Relaxed point defects in CdCuAgSiTe4 (I-4)

Each is one defect in a periodic cell, named by the atoms that it adds and removes. Nearby atoms may have rearranged, and its site needn't be the most stable one. Unless it was free, the lattice is the bulk crystal's, which may come from another functional.

One Cu vacancy (Ag12Cd12Cu11Si12Te48, charge -1), relaxed in r2SCAN:
95
Lattice="-9.4622 -9.4622 -5.9741 9.4622 -9.4622 -5.9741 6.3081 -6.3081 11.9482" pbc="T T T"
Te 1.798 -17.345 -10.426
Ag -0.074 -15.864 -8.873
Te -4.73 -13.986 -7.479
Te 1.572 -14.001 -7.479
Te 1.539 -20.122 -7.409
Cd -3.1 -15.809 -6.031
Cu 0.001 -12.634 -5.966
Cu 6.307 -12.627 -5.957
Cd 3.145 -9.476 -5.967
Cd 3.104 -15.842 -5.899
Cd 9.446 -9.464 -5.943
Te 4.912 -20.499 -4.468
Te 1.186 -17.367 -4.532
Te 4.935 -14.214 -4.465
Te -4.947 -11.04 -4.469
Te -1.359 -7.877 -4.463
Te 4.931 -7.875 -4.479
Te -1.377 -14.185 -4.442
Te 1.344 -11.047 -4.449
Te 7.638 -11.037 -4.439
Ag 3.048 -18.859 -3.064
Si 0.023 -15.761 -2.99
Si 6.301 -15.763 -2.969
Ag -3.17 -12.616 -2.97
Ag 3.155 -12.623 -2.974
Si -6.317 -9.489 -2.976
Si -0.007 -9.456 -2.98
Si 6.289 -9.425 -2.972
Ag -3.164 -6.302 -2.982
Ag 3.138 -6.309 -2.989
Ag 9.507 -12.529 -2.899
Te 4.724 -23.442 -1.512
Te -1.585 -17.112 -1.53
Te 4.703 -17.14 -1.533
Te 1.575 -14.409 -1.488
Te 7.87 -14.403 -1.502
Te -1.583 -10.809 -1.503
Te 4.718 -10.822 -1.519
Te -4.741 -8.097 -1.523
Te 1.564 -8.101 -1.498
Te -1.579 -4.507 -1.511
Te 7.891 -8.26 -1.431
Cd 12.527 -12.574 -0.059
Cd 6.274 -18.93 0.003
Cu 3.163 -15.78 0.009
Cu 9.461 -15.766 -0.001
Cd -0.004 -12.611 0.01
Cu -3.176 -9.46 -0.002
Cu 3.162 -9.455 -0.001
Cd -0.007 -6.298 0.027
Cu 3.155 -3.168 0.01
Cd 6.342 -12.55 0.062
Te 8.252 -11.018 1.435
Te 4.508 -20.528 1.537
Te 1.788 -17.354 1.51
Te 8.1 -17.36 1.499
Te -1.817 -14.188 1.512
Te 4.515 -14.181 1.505
Te 10.813 -14.201 1.53
Te 1.794 -11.028 1.518
Te -1.815 -7.884 1.519
Te 4.523 -7.877 1.513
Te 1.78 -4.711 1.547
Ag 6.394 -9.525 2.908
Si 3.144 -18.935 2.988
Si 9.439 -18.942 2.995
Ag -0.013 -15.767 2.985
Ag 6.3 -15.782 2.976
Ag 12.597 -15.784 2.997
Si -3.186 -12.607 2.977
Si 3.155 -12.612 2.983
Si 9.417 -12.623 2.979
Ag -0.017 -9.462 2.999
Si 3.159 -6.308 2.983
Te 11.018 -11.27 4.443
Te 4.741 -11.247 4.435
Te 4.731 -17.584 4.457
Te 11.024 -17.593 4.47
Te 1.579 -13.969 4.456
Te 7.871 -13.995 4.47
Te -1.603 -11.267 4.46
Te 1.575 -7.66 4.459
Te 4.701 -4.944 4.482
Cd 9.45 -9.46 5.941
Cd 3.16 -15.775 5.968
Cu -0.012 -12.621 5.962
Cu 6.301 -12.609 5.957
Cu 12.608 -12.608 5.958
Cd 3.148 -9.468 5.965
Cu 6.304 -6.31 5.963
Te 1.344 -11.041 7.478
Te 7.654 -11.034 7.48
Te 4.943 -7.884 7.488
Si 6.304 -9.458 8.963
Te 7.878 -8.109 10.446

Ag in place of one Cd atom (Ag13Cd11Cu12Si12Te48, charge -1), relaxed in r2SCAN:
96
Lattice="-9.4622 -9.4622 -5.9741 9.4622 -9.4622 -5.9741 6.3081 -6.3081 11.9482" pbc="T T T"
Te 1.768 -17.385 -10.48
Ag 0.023 -15.806 -8.975
Te 1.58 -20.269 -7.506
Te -4.73 -13.97 -7.487
Te 1.573 -13.973 -7.49
Cd 3.15 -22.059 -5.984
Cd 3.156 -15.775 -5.978
Cu -6.319 -12.602 -6.002
Cu 0.007 -12.624 -5.965
Cu 6.324 -12.615 -5.955
Cd -3.174 -9.463 -5.97
Cd 3.175 -9.464 -5.976
Ag 9.454 -9.463 -5.969
Te 4.955 -20.491 -4.475
Te 1.348 -17.35 -4.464
Te -1.365 -14.198 -4.46
Te 4.951 -14.197 -4.459
Te -4.965 -11.037 -4.459
Te 1.36 -11.037 -4.461
Te 7.684 -11.007 -4.499
Te -1.359 -7.883 -4.468
Te 4.957 -7.887 -4.457
Ag 3.154 -18.931 -2.993
Si -0.002 -15.772 -2.984
Si 6.305 -15.772 -2.983
Ag -3.168 -12.612 -2.99
Ag 3.154 -12.62 -2.98
Ag 9.427 -12.596 -3.006
Si -0.001 -9.457 -2.989
Si 6.318 -9.505 -3.013
Si -6.327 -9.42 -3.013
Ag -3.157 -6.296 -2.982
Ag 3.156 -6.314 -2.993
Te 4.766 -23.456 -1.469
Te -1.578 -17.128 -1.511
Te 4.729 -17.133 -1.511
Te 1.572 -14.42 -1.502
Te 7.889 -14.426 -1.512
Te -1.575 -10.814 -1.517
Te 4.725 -10.82 -1.506
Te -4.729 -8.103 -1.518
Te 1.565 -8.101 -1.509
Te 7.871 -8.122 -1.529
Te -1.575 -4.504 -1.52
Cd 6.304 -18.945 0.003
Cu 3.162 -15.779 0.01
Cu 9.47 -15.778 0.01
Cd -0.02 -12.624 0.018
Cd 6.307 -12.618 -0.009
Cu -3.153 -9.454 -0.015
Cu 3.149 -9.46 -0.01
Cu 9.46 -9.46 -0.019
Cd -0.007 -6.287 0.003
Cd 6.306 -6.323 -0.018
Te 4.505 -20.519 1.518
Te 8.101 -17.353 1.514
Te 1.797 -17.348 1.521
Te -1.814 -14.189 1.532
Te 4.511 -14.191 1.519
Te 10.824 -14.191 1.514
Te 1.792 -11.035 1.512
Te 8.105 -11.036 1.506
Te -1.799 -7.883 1.512
Te 4.5 -7.885 1.511
Te 1.804 -4.718 1.514
Si 3.159 -18.931 2.987
Si 9.466 -18.922 2.995
Ag -0.032 -15.804 3.015
Ag 6.308 -15.774 2.994
Ag 12.641 -15.739 3.016
Si -3.202 -12.627 3.012
Si 3.143 -12.616 2.992
Si 9.462 -12.613 2.982
Ag -0.013 -9.467 3
Ag 6.301 -9.466 2.986
Si 3.149 -6.303 2.989
Te 4.728 -17.574 4.472
Te 11.055 -17.578 4.46
Te 1.563 -13.968 4.458
Te 7.891 -13.974 4.459
Te -1.588 -11.271 4.458
Te 4.719 -11.259 4.464
Te 11.034 -11.262 4.459
Te 1.58 -7.668 4.466
Te 4.729 -4.96 4.469
Cu -0.022 -12.63 5.986
Cu 6.306 -12.617 5.958
Cu 12.622 -12.626 5.954
Cd 3.161 -9.453 6.005
Cd 9.459 -9.47 5.982
Cu 6.315 -6.316 5.988
Te 1.345 -11.037 7.483
Te 7.658 -11.05 7.481
Te 4.963 -7.887 7.507
Si 6.347 -9.449 8.987
Te 7.839 -8.082 10.479

Cu in place of one Cd atom (Ag12Cd11Cu13Si12Te48, charge -1), relaxed in r2SCAN:
96
Lattice="-9.4622 -9.4622 -5.9741 9.4622 -9.4622 -5.9741 6.3081 -6.3081 11.9482" pbc="T T T"
Cu 0.001 -18.92 -11.94
Te 1.676 -17.49 -10.566
Ag 0.054 -15.819 -9.027
Te 1.571 -20.282 -7.504
Te 1.567 -13.981 -7.508
Te -4.756 -13.934 -7.48
Cd 3.153 -22.062 -5.98
Cu 0 -18.913 -5.993
Cd 3.174 -15.752 -5.979
Cu 0.007 -12.623 -5.977
Cu 6.381 -12.562 -5.926
Te 7.788 -10.886 -4.595
Te 1.366 -17.342 -4.466
Te -1.36 -14.195 -4.465
Te 4.981 -14.166 -4.465
Te -4.962 -11.039 -4.463
Te 1.363 -11.037 -4.468
Te -1.354 -7.879 -4.468
Te 4.963 -7.873 -4.463
Te 4.961 -20.517 -4.448
Ag 9.406 -12.56 -3.059
Ag 3.164 -18.928 -2.987
Si 0.005 -15.77 -2.989
Si 6.316 -15.755 -2.982
Ag -3.162 -12.61 -2.993
Ag 3.162 -12.614 -2.983
Si 0.003 -9.459 -2.993
Si 6.359 -9.475 -3.04
Si -6.357 -9.438 -3.036
Ag -3.16 -6.298 -2.98
Ag 3.163 -6.306 -2.99
Te -1.565 -17.133 -1.512
Te 4.741 -17.12 -1.51
Te 1.577 -14.414 -1.507
Te 7.909 -14.402 -1.527
Te -1.571 -10.814 -1.516
Te 4.76 -10.806 -1.539
Te -4.756 -8.11 -1.537
Te 1.571 -8.103 -1.515
Te 7.886 -8.091 -1.53
Te -1.581 -4.501 -1.515
Te 4.884 -23.552 -1.38
Cd 0.018 -18.939 0.005
Cd 6.31 -18.937 0.011
Cu 3.16 -15.778 0.013
Cu 9.481 -15.763 0.008
Cd -0.014 -12.622 0.02
Cd 6.313 -12.611 -0.014
Cu -3.167 -9.459 -0.017
Cu 3.16 -9.465 -0.02
Cd -0.004 -6.29 0.001
Cd 6.296 -6.301 -0.031
Cu 3.091 -3.093 -0.033
Te 4.498 -20.515 1.509
Te 1.784 -17.333 1.535
Te 8.111 -17.342 1.515
Te -1.795 -14.201 1.533
Te 4.514 -14.185 1.515
Te 10.844 -14.196 1.536
Te 1.806 -11.035 1.509
Te 8.116 -11.034 1.51
Te -1.808 -7.88 1.506
Te 4.509 -7.881 1.503
Te 1.801 -4.718 1.511
Si 3.152 -18.925 2.984
Si 9.471 -18.921 2.997
Ag 6.317 -15.76 2.996
Si -3.177 -12.657 3.035
Si 3.148 -12.616 3.001
Si 9.479 -12.607 2.987
Ag -0.004 -9.459 2.987
Ag 6.303 -9.463 2.984
Si 3.157 -6.3 2.984
Ag -0.056 -15.828 3.06
Ag 12.674 -15.716 3.06
Te 4.728 -17.567 4.465
Te 11.063 -17.582 4.467
Te 1.55 -13.953 4.469
Te 7.899 -13.956 4.469
Te -1.578 -11.258 4.455
Te 4.726 -11.254 4.469
Te 11.067 -11.279 4.468
Te 1.586 -7.665 4.463
Te 4.737 -4.958 4.467
Cu 12.674 -12.676 5.922
Cd 3.134 -15.762 5.971
Cd 9.491 -15.77 5.97
Cu -0.083 -12.655 6.02
Cu 6.32 -12.597 5.98
Cd 3.149 -9.465 6.01
Cu 6.32 -6.32 5.986
Te 1.324 -11.059 7.485
Te 7.665 -11.008 7.514
Te 4.946 -7.879 7.505
Si 6.33 -9.41 9.017
Te 7.733 -7.984 10.575
